Relaxed structures from a DFT study of an adlayer of Cp on Si-terminated ZrSi2(021) (axes c < a < b)

They can include metastable forms and reference structures, such as a clean host or a free molecule. Learned potentials proposed many of the starting structures, and made any amorphous part.

A slab (C20H20Si60Zr30), relaxed in rev-vdW-DF2 with the first 50 atoms held:
130
Lattice="12.395 0 0 -1.3933 12.3164 0 0 0 27.5" pbc="T T F"
Si 7.082 2.377 6
Si 4.324 4.841 6
Si 1.566 7.304 6
Si 11.204 9.767 6
Si 8.446 12.23 6
Si 2.045 2.289 6.352
Si 11.682 4.753 6.352
Si 8.925 7.216 6.352
Si 6.167 9.679 6.352
Si 3.409 12.143 6.352
Zr 0.223 0.25 7.045
Zr 9.861 2.713 7.045
Zr 7.103 5.177 7.045
Zr 4.345 7.64 7.045
Zr 1.588 10.103 7.045
Zr 7.454 0.019 7.301
Zr 4.696 2.482 7.301
Zr 1.939 4.946 7.301
Zr -0.819 7.409 7.301
Zr 8.818 9.872 7.301
Si 2.875 0.443 7.993
Si 0.117 2.906 7.993
Si 9.754 5.369 7.993
Si 6.997 7.833 7.993
Si 4.239 10.296 7.993
Si 10.233 0.355 8.345
Si 7.476 2.818 8.345
Si 4.718 5.282 8.345
Si 1.96 7.745 8.345
Si -0.797 10.208 8.345
Si 5.992 1.158 9.291
Si 3.235 3.621 9.291
Si 0.477 6.085 9.291
Si 10.114 8.548 9.291
Si 7.357 11.011 9.291
Si 0.956 1.07 9.642
Si 10.593 3.533 9.642
Si 7.835 5.997 9.642
Si 5.078 8.46 9.642
Si 2.32 10.923 9.642
Zr 8.771 1.494 10.335
Zr 6.014 3.957 10.335
Zr 3.256 6.421 10.335
Zr 0.499 8.884 10.335
Zr 10.136 11.347 10.335
Zr 3.607 1.263 10.591
Zr 0.849 3.726 10.591
Zr 10.487 6.189 10.591
Zr 7.729 8.653 10.591
Zr 4.971 11.116 10.591
Si 11.453 1.701 11.259
Si 8.675 4.174 11.293
Si 5.921 6.632 11.263
Si 3.168 9.093 11.3
Si 0.405 11.568 11.255
Si 6.367 1.58 11.626
Si 3.629 4.065 11.631
Si 0.856 6.492 11.62
Si 10.488 8.969 11.62
Si 7.734 11.431 11.627
Si 2.163 2.414 12.55
Si 11.79 4.86 12.583
Si 9.028 7.326 12.579
Si 6.252 9.793 12.579
Si 3.51 12.271 12.59
Si 6.701 4.764 13.027
Si 1.259 9.669 13.008
Si 10.845 12.149 12.998
Si 9.474 2.312 13.112
Si 3.979 7.194 13.07
Zr 7.603 0.171 13.6
Zr 4.832 2.689 13.579
Zr 2.12 5.098 13.589
Zr -0.678 7.56 13.572
Zr 8.97 10.037 13.624
Zr 2.501 0.084 13.811
Zr -0.186 2.511 13.823
Zr 9.425 4.978 13.91
Zr 6.648 7.445 13.868
Zr 3.878 9.942 13.924
Si 10.346 0.428 14.416
Si 7.489 2.878 14.39
Si 2.004 7.779 14.389
Si -0.746 10.254 14.397
Si 4.848 5.414 14.541
Si 5.096 0.258 14.908
Si -0.337 5.095 14.905
Si 9.264 7.554 14.895
Si 6.475 10.037 14.901
Si 2.319 2.6 15.015
C 9.945 10.771 15.948
H 7.606 5.51 16.22
H 9.23 9.985 16.225
H 1.875 10.39 16.233
C 7.569 3.248 16.346
C 2.138 8.128 16.34
C -1.005 10.566 16.323
C 9.583 12.199 16.251
C 8.169 4.598 16.403
C 2.551 9.553 16.38
H 6.523 3.154 16.663
H 1.148 7.863 16.739
C 3.856 9.621 16.839
H 8.662 12.305 16.847
C 12.198 0.443 16.888
C 9.44 4.492 16.937
C 3.3 7.399 16.88
H -0.752 9.639 16.857
C -0.599 11.843 16.949
C 8.566 2.373 16.975
C 2.606 2.631 17.01
H 3.344 6.318 16.973
H 4.408 10.54 17.028
H 8.419 1.304 17.126
H 10.111 5.323 17.143
C 4.308 8.283 17.142
H 2.228 1.619 17.215
H 4.814 2.15 17.162
H -0.121 1.467 17.256
C 9.677 3.11 17.288
C 4.008 2.832 17.428
H 0.384 11.991 17.402
H 5.311 8.027 17.482
H 0.785 3.866 17.613
H 10.593 2.734 17.738
C 1.861 3.713 17.687
C 4.08 3.938 18.228
C 2.745 4.478 18.395
H 4.983 4.349 18.679
H 2.497 5.356 18.99

A slab (C20H20Si60Zr30), relaxed in rev-vdW-DF2 with the first 50 atoms held:
130
Lattice="12.395 0 0 -1.3933 12.3164 0 0 0 27.5" pbc="T T F"
Si 7.082 2.377 6
Si 4.324 4.841 6
Si 1.566 7.304 6
Si 11.204 9.767 6
Si 8.446 12.23 6
Si 2.045 2.289 6.352
Si 11.682 4.753 6.352
Si 8.925 7.216 6.352
Si 6.167 9.679 6.352
Si 3.409 12.143 6.352
Zr 0.223 0.25 7.045
Zr 9.861 2.713 7.045
Zr 7.103 5.177 7.045
Zr 4.345 7.64 7.045
Zr 1.588 10.103 7.045
Zr 7.454 0.019 7.301
Zr 4.696 2.482 7.301
Zr 1.939 4.946 7.301
Zr -0.819 7.409 7.301
Zr 8.818 9.872 7.301
Si 2.875 0.443 7.993
Si 0.117 2.906 7.993
Si 9.754 5.369 7.993
Si 6.997 7.833 7.993
Si 4.239 10.296 7.993
Si 10.233 0.355 8.345
Si 7.476 2.818 8.345
Si 4.718 5.282 8.345
Si 1.96 7.745 8.345
Si -0.797 10.208 8.345
Si 5.992 1.158 9.291
Si 3.235 3.621 9.291
Si 0.477 6.085 9.291
Si 10.114 8.548 9.291
Si 7.357 11.011 9.291
Si 0.956 1.07 9.642
Si 10.593 3.533 9.642
Si 7.835 5.997 9.642
Si 5.078 8.46 9.642
Si 2.32 10.923 9.642
Zr 8.771 1.494 10.335
Zr 6.014 3.957 10.335
Zr 3.256 6.421 10.335
Zr 0.499 8.884 10.335
Zr 10.136 11.347 10.335
Zr 3.607 1.263 10.591
Zr 0.849 3.726 10.591
Zr 10.487 6.189 10.591
Zr 7.729 8.653 10.591
Zr 4.971 11.116 10.591
Si 5.92 6.636 11.246
Si 11.431 1.707 11.256
Si 8.685 4.164 11.295
Si 3.171 9.088 11.274
Si 0.406 11.567 11.293
Si 6.372 1.575 11.631
Si 3.633 4.065 11.639
Si 0.861 6.513 11.633
Si 10.487 8.967 11.629
Si 7.736 11.456 11.634
Si 6.263 9.793 12.549
Si 2.155 2.402 12.574
Si 11.793 4.869 12.57
Si 9.029 7.331 12.594
Si 3.518 12.265 12.583
Si 9.48 2.282 13.028
Si 6.748 4.745 13.025
Si 10.811 12.152 13.035
Si 3.965 7.182 13.055
Si 1.185 9.683 13.126
Zr 7.629 0.176 13.606
Zr 4.828 2.659 13.604
Zr 2.113 5.105 13.606
Zr -0.673 7.564 13.62
Zr 8.93 10.058 13.566
Zr -0.239 2.505 13.849
Zr 6.63 7.449 13.844
Zr 3.918 9.907 13.83
Zr 2.541 0.059 13.929
Zr 9.423 4.995 13.933
Si 7.51 2.871 14.403
Si -0.835 10.308 14.421
Si 10.328 0.498 14.494
Si 4.906 5.392 14.463
Si 2.032 7.791 14.454
Si 5.162 0.157 14.913
Si 2.349 2.656 14.89
Si -0.352 5.085 14.887
Si 9.221 7.627 14.918
Si 6.404 9.957 15.001
H 10.054 3.127 16.236
H 1.596 10.539 16.283
C 7.785 3.076 16.366
C 9.136 3.689 16.398
C -0.689 10.689 16.371
C 0.721 11.165 16.437
H 4.054 6.478 16.53
C 2.286 7.902 16.47
H 7.682 2.052 16.743
C 2.995 6.632 16.73
H 2.816 8.834 16.709
H -0.945 9.725 16.828
C 2.118 0.151 16.902
C 6.904 4.101 16.946
C 9.018 4.983 16.878
C 10.925 11.814 16.913
H 8.739 0.174 17.033
C 6.648 10.339 17.014
H 3.009 0.746 17.093
H 5.83 3.978 17.079
H 9.846 5.665 17.061
C 0.951 7.686 17.059
H 0.175 8.437 17.12
H 9.846 11.791 17.053
C 0.759 0.535 17.212
C 7.634 5.226 17.214
H 7.595 9.818 17.206
C 6.546 11.781 17.244
C 2.124 5.739 17.311
C 0.862 6.397 17.52
H 5.144 8.721 17.539
C 5.384 9.783 17.516
H 0.461 1.509 17.6
H 2.357 4.711 17.585
H 7.243 6.171 17.59
C 5.292 12.061 17.74
C 4.569 10.824 17.9
H 6.294 0.731 17.988
H -0.015 5.946 17.983
H 3.549 10.738 18.276

A slab (C25H25Si60Zr30), relaxed in rev-vdW-DF2 with the first 50 atoms held:
140
Lattice="12.395 0 0 -1.3933 12.3164 0 0 0 27.5" pbc="T T F"
Si 7.082 2.377 6
Si 4.324 4.841 6
Si 1.566 7.304 6
Si 11.204 9.767 6
Si 8.446 12.23 6
Si 2.045 2.289 6.352
Si 11.682 4.753 6.352
Si 8.925 7.216 6.352
Si 6.167 9.679 6.352
Si 3.409 12.143 6.352
Zr 0.223 0.25 7.045
Zr 9.861 2.713 7.045
Zr 7.103 5.177 7.045
Zr 4.345 7.64 7.045
Zr 1.588 10.103 7.045
Zr 7.454 0.019 7.301
Zr 4.696 2.482 7.301
Zr 1.939 4.946 7.301
Zr -0.819 7.409 7.301
Zr 8.818 9.872 7.301
Si 2.875 0.443 7.993
Si 0.117 2.906 7.993
Si 9.754 5.369 7.993
Si 6.997 7.833 7.993
Si 4.239 10.296 7.993
Si 10.233 0.355 8.345
Si 7.476 2.818 8.345
Si 4.718 5.282 8.345
Si 1.96 7.745 8.345
Si -0.797 10.208 8.345
Si 5.992 1.158 9.291
Si 3.235 3.621 9.291
Si 0.477 6.085 9.291
Si 10.114 8.548 9.291
Si 7.357 11.011 9.291
Si 0.956 1.07 9.642
Si 10.593 3.533 9.642
Si 7.835 5.997 9.642
Si 5.078 8.46 9.642
Si 2.32 10.923 9.642
Zr 8.771 1.494 10.335
Zr 6.014 3.957 10.335
Zr 3.256 6.421 10.335
Zr 0.499 8.884 10.335
Zr 10.136 11.347 10.335
Zr 3.607 1.263 10.591
Zr 0.849 3.726 10.591
Zr 10.487 6.189 10.591
Zr 7.729 8.653 10.591
Zr 4.971 11.116 10.591
Si 5.938 6.622 11.247
Si 11.44 1.702 11.304
Si 8.687 4.171 11.261
Si 3.158 9.108 11.256
Si 0.419 11.554 11.261
Si 6.394 1.607 11.635
Si 3.611 4.043 11.63
Si 0.838 6.501 11.637
Si 10.484 8.953 11.636
Si 7.725 11.427 11.622
Si 2.158 2.402 12.596
Si 11.773 4.844 12.591
Si 9.02 7.319 12.586
Si 6.26 9.789 12.583
Si 3.532 12.292 12.585
Si 6.747 4.722 13.005
Si 3.978 7.221 13.023
Si 1.206 9.686 12.989
Si 10.836 12.187 13.011
Si 9.481 2.292 13.067
Zr 7.601 0.196 13.569
Zr 4.878 2.67 13.585
Zr 2.09 5.112 13.619
Zr -0.697 7.574 13.648
Zr 8.945 10.023 13.574
Zr 2.559 0.026 13.838
Zr 6.64 7.425 13.839
Zr 3.879 9.939 13.826
Zr -0.2 2.502 13.936
Zr 9.382 4.995 13.898
Si 10.262 0.386 14.392
Si 4.809 5.363 14.356
Si 2.014 7.843 14.364
Si -0.76 10.24 14.421
Si 7.601 2.936 14.488
Si 2.438 2.623 14.919
Si -0.396 5.103 14.912
Si 6.465 10.036 14.915
Si 5.066 0.106 15.052
Si 9.092 7.539 15.09
C -0.033 8.649 15.925
C 5.475 6.067 16.086
H 6.361 6.76 16.062
H 0.457 0.571 16.219
H -0.761 7.886 16.226
C 1.418 8.358 16.208
C -0.296 10.081 16.326
C 10.577 0.499 16.359
C 11.926 1.117 16.383
H 3.844 7.581 16.485
H 6.145 1.687 16.626
H 6.627 4.193 16.658
C 4.265 6.613 16.736
H 9.074 11.783 16.722
C 5.747 4.81 16.829
H 1.573 7.418 16.767
C 5.589 0.771 16.891
C 9.696 1.527 16.94
C 11.808 2.415 16.853
C 1.931 9.593 16.855
H 11.19 10.302 16.907
C 0.978 10.549 16.912
H 0.242 3.097 17.033
H 8.626 1.402 17.091
C 9.295 7.86 17.087
C 10.424 2.658 17.187
H 10.012 8.685 17.184
H 2.954 9.717 17.217
H 1.116 11.541 17.341
H 5.934 11.659 17.275
H 3.613 1.707 17.524
H 10.026 3.606 17.546
H 10.648 6.058 17.45
H 7.374 9.013 17.49
C 9.693 6.546 17.645
C 4.978 12.054 17.613
C 4.4 0.989 17.748
C 4.745 4.613 17.743
C 3.83 5.723 17.686
C 7.958 8.109 17.662
H 2.939 5.835 18.305
H 4.656 3.755 18.408
C 8.656 6.052 18.388
C 7.586 7.027 18.41
C 4.291 11.679 18.73
C 4.466 0.145 18.819
H 8.623 5.084 18.887
H 6.633 6.898 18.923
H 4.603 10.921 19.449
H 3.724 0.057 19.613

A slab (C25H25Si60Zr30), relaxed in rev-vdW-DF2 with the first 50 atoms held:
140
Lattice="12.395 0 0 -1.3933 12.3164 0 0 0 27.5" pbc="T T F"
Si 7.082 2.377 6
Si 4.324 4.841 6
Si 1.566 7.304 6
Si 11.204 9.767 6
Si 8.446 12.23 6
Si 2.045 2.289 6.352
Si 11.682 4.753 6.352
Si 8.925 7.216 6.352
Si 6.167 9.679 6.352
Si 3.409 12.143 6.352
Zr 0.223 0.25 7.045
Zr 9.861 2.713 7.045
Zr 7.103 5.177 7.045
Zr 4.345 7.64 7.045
Zr 1.588 10.103 7.045
Zr 7.454 0.019 7.301
Zr 4.696 2.482 7.301
Zr 1.939 4.946 7.301
Zr -0.819 7.409 7.301
Zr 8.818 9.872 7.301
Si 2.875 0.443 7.993
Si 0.117 2.906 7.993
Si 9.754 5.369 7.993
Si 6.997 7.833 7.993
Si 4.239 10.296 7.993
Si 10.233 0.355 8.345
Si 7.476 2.818 8.345
Si 4.718 5.282 8.345
Si 1.96 7.745 8.345
Si -0.797 10.208 8.345
Si 5.992 1.158 9.291
Si 3.235 3.621 9.291
Si 0.477 6.085 9.291
Si 10.114 8.548 9.291
Si 7.357 11.011 9.291
Si 0.956 1.07 9.642
Si 10.593 3.533 9.642
Si 7.835 5.997 9.642
Si 5.078 8.46 9.642
Si 2.32 10.923 9.642
Zr 8.771 1.494 10.335
Zr 6.014 3.957 10.335
Zr 3.256 6.421 10.335
Zr 0.499 8.884 10.335
Zr 10.136 11.347 10.335
Zr 3.607 1.263 10.591
Zr 0.849 3.726 10.591
Zr 10.487 6.189 10.591
Zr 7.729 8.653 10.591
Zr 4.971 11.116 10.591
Si 5.938 6.622 11.247
Si 11.439 1.702 11.304
Si 8.687 4.171 11.262
Si 3.158 9.108 11.256
Si 0.419 11.554 11.261
Si 6.393 1.607 11.636
Si 3.611 4.043 11.63
Si 0.837 6.501 11.637
Si 10.484 8.953 11.636
Si 7.725 11.427 11.622
Si 2.157 2.402 12.595
Si 11.772 4.844 12.591
Si 9.02 7.319 12.585
Si 6.26 9.79 12.584
Si 3.533 12.292 12.585
Si 6.745 4.722 13.007
Si 3.979 7.22 13.021
Si 1.207 9.686 12.988
Si 10.837 12.187 13.01
Si 9.477 2.293 13.07
Zr 7.601 0.196 13.569
Zr 4.877 2.669 13.585
Zr 2.088 5.112 13.617
Zr -0.696 7.574 13.649
Zr 8.946 10.022 13.573
Zr 2.56 0.026 13.838
Zr 6.641 7.425 13.839
Zr 3.878 9.939 13.826
Zr -0.202 2.502 13.936
Zr 9.381 4.995 13.899
Si 10.264 0.384 14.39
Si 4.806 5.364 14.36
Si 2.016 7.841 14.363
Si -0.757 10.241 14.423
Si 7.599 2.938 14.492
Si 2.435 2.624 14.918
Si -0.396 5.102 14.912
Si 6.466 10.037 14.916
Si 5.066 0.106 15.053
Si 9.094 7.542 15.089
C -0.026 8.648 15.925
C 5.479 6.075 16.084
H 6.387 6.742 16.052
H 0.461 0.586 16.219
H -0.754 7.883 16.225
C 1.425 8.355 16.206
C -0.289 10.079 16.328
C 10.583 0.482 16.357
C 11.923 1.118 16.384
H 3.894 7.641 16.472
H 6.204 1.641 16.627
H 6.582 4.175 16.674
C 4.292 6.665 16.737
H 9.093 11.761 16.71
C 5.724 4.822 16.845
H 1.581 7.414 16.762
C 5.598 0.757 16.892
C 9.687 1.493 16.943
C 11.786 2.411 16.861
C 1.938 9.589 16.854
H 11.198 10.3 16.909
C 0.986 10.546 16.913
H 0.211 3.104 17.043
H 8.619 1.349 17.094
C 9.3 7.85 17.087
C 10.398 2.634 17.196
H 10.036 8.658 17.192
H 2.961 9.711 17.219
H 1.126 11.537 17.343
H 5.864 11.567 17.32
H 10.613 6.016 17.436
H 3.664 1.801 17.485
H 7.406 9.042 17.499
H 9.987 3.574 17.559
C 9.669 6.523 17.636
C 4.924 12.014 17.64
C 4.411 1.048 17.731
C 3.844 5.807 17.708
C 7.969 8.125 17.665
C 4.728 4.671 17.773
H 2.966 5.955 18.336
C 8.622 6.048 18.376
C 7.574 7.046 18.406
H 4.623 3.829 18.456
C 4.421 0.221 18.815
C 4.208 11.694 18.756
H 8.567 5.076 18.867
H 6.619 6.936 18.918
H 4.473 10.934 19.491
H 3.667 0.183 19.601

A slab (C25H25Si60Zr30), relaxed in rev-vdW-DF2 with the first 50 atoms held:
140
Lattice="12.395 0 0 -1.3933 12.3164 0 0 0 27.5" pbc="T T F"
Si 7.082 2.377 6
Si 4.324 4.841 6
Si 1.566 7.304 6
Si 11.204 9.767 6
Si 8.446 12.23 6
Si 2.045 2.289 6.352
Si 11.682 4.753 6.352
Si 8.925 7.216 6.352
Si 6.167 9.679 6.352
Si 3.409 12.143 6.352
Zr 0.223 0.25 7.045
Zr 9.861 2.713 7.045
Zr 7.103 5.177 7.045
Zr 4.345 7.64 7.045
Zr 1.588 10.103 7.045
Zr 7.454 0.019 7.301
Zr 4.696 2.482 7.301
Zr 1.939 4.946 7.301
Zr -0.819 7.409 7.301
Zr 8.818 9.872 7.301
Si 2.875 0.443 7.993
Si 0.117 2.906 7.993
Si 9.754 5.369 7.993
Si 6.997 7.833 7.993
Si 4.239 10.296 7.993
Si 10.233 0.355 8.345
Si 7.476 2.818 8.345
Si 4.718 5.282 8.345
Si 1.96 7.745 8.345
Si -0.797 10.208 8.345
Si 5.992 1.158 9.291
Si 3.235 3.621 9.291
Si 0.477 6.085 9.291
Si 10.114 8.548 9.291
Si 7.357 11.011 9.291
Si 0.956 1.07 9.642
Si 10.593 3.533 9.642
Si 7.835 5.997 9.642
Si 5.078 8.46 9.642
Si 2.32 10.923 9.642
Zr 8.771 1.494 10.335
Zr 6.014 3.957 10.335
Zr 3.256 6.421 10.335
Zr 0.499 8.884 10.335
Zr 10.136 11.347 10.335
Zr 3.607 1.263 10.591
Zr 0.849 3.726 10.591
Zr 10.487 6.189 10.591
Zr 7.729 8.653 10.591
Zr 4.971 11.116 10.591
Si 11.451 1.703 11.254
Si 8.677 4.172 11.28
Si 5.925 6.633 11.275
Si 3.181 9.085 11.269
Si 0.404 11.572 11.251
Si 6.367 1.576 11.627
Si 3.632 4.065 11.633
Si 0.857 6.504 11.625
Si 10.47 8.959 11.628
Si 7.714 11.405 11.641
Si 2.159 2.419 12.552
Si 11.795 4.866 12.581
Si 9.001 7.318 12.583
Si 6.256 9.758 12.579
Si 3.511 12.262 12.585
Si 9.47 2.328 13.046
Si 6.692 4.773 13.046
Si 10.853 12.153 12.974
Si 3.986 7.184 13.067
Si 1.241 9.674 13.053
Zr 7.6 0.17 13.618
Zr 4.836 2.668 13.585
Zr 2.113 5.1 13.586
Zr -0.682 7.572 13.596
Zr 8.948 10.032 13.658
Zr 2.512 0.089 13.821
Zr -0.199 2.5 13.822
Zr 9.432 4.98 13.868
Zr 3.902 9.93 13.853
Zr 6.634 7.449 13.951
Si 10.316 0.424 14.387
Si 7.505 2.897 14.38
Si 2.013 7.783 14.368
Si -0.728 10.306 14.351
Si 4.804 5.358 14.518
Si 5.103 0.216 14.908
Si -0.356 5.086 14.901
Si 9.258 7.561 14.917
Si 2.319 2.595 15.003
Si 6.453 10.025 15.04
C 9.749 11.042 15.894
H 9.093 5.282 16.222
H 4.089 9.614 16.154
H 9.026 10.252 16.154
C -1.204 10.797 16.217
C 10.818 0.137 16.274
C 7.676 3.477 16.284
H 6.737 4.058 16.333
C 2.471 7.998 16.291
H 3.138 7.125 16.389
C 8.924 4.234 16.521
H 5.206 7.673 16.541
C 3.074 9.331 16.479
H 9.876 0.304 16.816
H -1.005 9.857 16.756
C 12.053 0.653 16.909
C 6.159 8.086 16.864
C -0.748 12.046 16.878
C 2.625 2.956 16.98
C 6.445 9.514 17.115
C 7.777 2.316 17.182
H 1.352 4.822 17.237
H 7.34 6.263 17.208
C 1.291 8.003 17.171
H 7.02 1.536 17.258
H 12.128 1.655 17.336
H 4.573 1.823 17.273
H 0.605 7.164 17.28
C 7.261 7.347 17.254
C 2.295 10.056 17.346
H 0.261 12.184 17.271
H 1.921 2.204 17.369
C 4.035 2.764 17.37
C 9.691 3.548 17.433
C 2.328 4.354 17.35
H 5.659 10.19 17.471
H 2.475 11.085 17.654
C 8.974 2.372 17.849
H 10.673 3.854 17.794
C 8.242 8.239 17.816
C 1.205 9.224 17.789
C 7.735 9.524 17.778
C 4.52 3.943 17.871
C 3.464 4.927 17.859
H 5.53 4.116 18.242
H 3.563 5.95 18.222
H 9.202 7.937 18.235
H 8.209 10.413 18.192
H 0.442 9.528 18.504
H 9.334 1.652 18.584

A slab (C25H25Si60Zr30), relaxed in rev-vdW-DF2 with the first 50 atoms held:
140
Lattice="12.395 0 0 -1.3933 12.3164 0 0 0 27.5" pbc="T T F"
Si 7.082 2.377 6
Si 4.324 4.841 6
Si 1.566 7.304 6
Si 11.204 9.767 6
Si 8.446 12.23 6
Si 2.045 2.289 6.352
Si 11.682 4.753 6.352
Si 8.925 7.216 6.352
Si 6.167 9.679 6.352
Si 3.409 12.143 6.352
Zr 0.223 0.25 7.045
Zr 9.861 2.713 7.045
Zr 7.103 5.177 7.045
Zr 4.345 7.64 7.045
Zr 1.588 10.103 7.045
Zr 7.454 0.019 7.301
Zr 4.696 2.482 7.301
Zr 1.939 4.946 7.301
Zr -0.819 7.409 7.301
Zr 8.818 9.872 7.301
Si 2.875 0.443 7.993
Si 0.117 2.906 7.993
Si 9.754 5.369 7.993
Si 6.997 7.833 7.993
Si 4.239 10.296 7.993
Si 10.233 0.355 8.345
Si 7.476 2.818 8.345
Si 4.718 5.282 8.345
Si 1.96 7.745 8.345
Si -0.797 10.208 8.345
Si 5.992 1.158 9.291
Si 3.235 3.621 9.291
Si 0.477 6.085 9.291
Si 10.114 8.548 9.291
Si 7.357 11.011 9.291
Si 0.956 1.07 9.642
Si 10.593 3.533 9.642
Si 7.835 5.997 9.642
Si 5.078 8.46 9.642
Si 2.32 10.923 9.642
Zr 8.771 1.494 10.335
Zr 6.014 3.957 10.335
Zr 3.256 6.421 10.335
Zr 0.499 8.884 10.335
Zr 10.136 11.347 10.335
Zr 3.607 1.263 10.591
Zr 0.849 3.726 10.591
Zr 10.487 6.189 10.591
Zr 7.729 8.653 10.591
Zr 4.971 11.116 10.591
Si 11.454 1.704 11.253
Si 8.677 4.172 11.295
Si 5.925 6.632 11.268
Si 3.182 9.084 11.268
Si 0.408 11.573 11.251
Si 6.364 1.57 11.628
Si 3.63 4.063 11.631
Si 0.854 6.497 11.625
Si 10.471 8.959 11.627
Si 7.722 11.41 11.638
Si 2.157 2.414 12.551
Si 11.778 4.857 12.579
Si 9.008 7.324 12.597
Si 6.261 9.774 12.576
Si 3.51 12.259 12.595
Si 6.683 4.771 13.04
Si 1.251 9.669 13.046
Si 10.856 12.153 12.97
Si 9.474 2.329 13.069
Si 3.978 7.18 13.055
Zr 7.606 0.152 13.61
Zr 4.83 2.671 13.583
Zr 2.108 5.093 13.584
Zr -0.684 7.559 13.591
Zr 8.952 10.037 13.659
Zr 2.513 0.087 13.829
Zr -0.193 2.498 13.826
Zr 9.402 4.99 13.921
Zr 6.624 7.463 13.906
Zr 3.907 9.919 13.858
Si -0.725 10.28 14.316
Si 10.333 0.418 14.399
Si 7.488 2.857 14.361
Si 2.009 7.772 14.364
Si 4.811 5.388 14.534
Si 5.123 0.214 14.92
Si -0.366 5.078 14.896
Si 9.252 7.586 14.93
Si 2.333 2.604 15.007
Si 6.448 10.005 15.064
C 9.831 11.038 15.892
H 7.525 5.443 16.078
H 4.134 9.527 16.133
H 9.091 10.287 16.207
C -1.118 10.751 16.183
C 10.959 0.152 16.254
C 7.521 3.195 16.322
C 8.097 4.553 16.332
C 2.488 7.958 16.281
H 3.156 7.083 16.357
C 3.113 9.28 16.466
H 6.465 3.079 16.588
H -0.935 9.815 16.735
C 12.235 0.642 16.826
H 5.4 7.66 16.821
C -0.602 11.998 16.802
H 10.068 0.343 16.867
C 9.356 4.494 16.908
C 8.507 2.369 17.017
C 2.642 2.913 16.996
H 10.009 5.345 17.091
H 8.357 1.31 17.224
H -0.033 1.651 17.223
C 1.325 7.971 17.181
C 6.265 8.221 17.173
C 6.4 9.692 17.154
H 0.42 12.107 17.173
H 4.678 1.946 17.257
C 9.599 3.136 17.331
H 1.212 4.655 17.303
H 0.629 7.141 17.295
H 2.021 2.09 17.381
C 4.068 2.843 17.363
C 2.227 4.274 17.392
C 2.363 10.008 17.356
H 5.536 10.322 17.405
C 7.403 7.69 17.74
H 2.567 11.03 17.675
H 10.508 2.796 17.825
C 1.267 9.189 17.809
C 4.458 4.057 17.865
C 3.317 4.942 17.886
H 7.612 6.632 17.883
C 7.65 9.959 17.855
H 8.014 10.953 18.108
H 5.457 4.327 18.208
C 8.261 8.765 18.164
H 3.33 5.965 18.259
H 0.518 9.5 18.537
H 9.224 8.645 18.66
